Relaxed crystal structures

Sb(N3)3 (R-3), relaxed in r2SCAN+D4:
{"group": "R-3", "cell": {"a": 7.17, "c": 19.307}, "sites": [["Sb", "6c", 0, 0, 0.1919], ["N", "18f", 0.0071, 0.2462, 0.1262], ["N", "18f", 0.0081, 0.4947, 0.7509], ["N", "18f", 0.0448, 0.2652, 0.6218]]}

SbF5 (C2/m), relaxed in r2SCAN+D4:
{"group": "C2/m", "cell": {"a": 4.926, "b": 14.536, "c": 4.906, "beta": 106.5}, "sites": [["Sb", "4g", 0, 0.1149, 0], ["F", "4i", 0.2074, 0, 0.2055], ["F", "8j", 0.2493, 0.1938, 0.2435], ["F", "8j", 0.2308, 0.0995, 0.7629]]}

SbF5 (Cc), relaxed in r2SCAN+D4:
{"group": "Cc", "cell": {"a": 5.449, "b": 13.339, "c": 5.347, "beta": 118.71}, "sites": [["Sb", "4a", 0, 0.1085, 0.931], ["F", "4a", 0.0836, 0.0224, 0.2798], ["F", "4a", -0.0623, 0.2206, 0.0966], ["F", "4a", -0.0633, 0.1652, 0.5889], ["F", "4a", 0.3839, 0.1244, 0.1153], ["F", "4a", 0.6424, 0.0567, 0.7879]]}

SbF5 (P-1), relaxed in r2SCAN+D4:
{"group": "P-1", "cell": {"a": 5.087, "b": 6.528, "c": 5.676, "alpha": 76.96, "beta": 109.49, "gamma": 107}, "sites": [["Sb", "2i", 0.1163, 0.2307, 0.8241], ["F", "2i", 0.8376, 0.083, 0.0393], ["F", "2i", 1.0036, 0.489, 0.753], ["F", "2i", 0.3964, 0.2847, 0.6632], ["F", "2i", 0.3816, 0.2946, 0.1299], ["F", "2i", 0.8222, 0.1099, 0.5621]]}

SbCl3F2 (P63/mmc), relaxed in r2SCAN+D4:
{"group": "P6_3/mmc", "cell": {"a": 7.388, "c": 6.703}, "sites": [["Sb", "2c", "1/3", "2/3", 0.25], ["F", "4f", "1/3", "2/3", 0.5337], ["Cl", "6h", 0.1554, 0.3108, 0.25]]}

SbCl5 (C2/c), relaxed in r2SCAN+D4:
{"group": "C2/c", "cell": {"a": 11.981, "b": 6.648, "c": 9.716, "beta": 109.7}, "sites": [["Sb", "4e", 0, 0.1774, 0.25], ["Cl", "4e", 0, 0.8297, 0.25], ["Cl", "8f", 0.1087, 0.3629, 0.4506], ["Cl", "8f", 0.163, 0.1714, 0.1646]]}
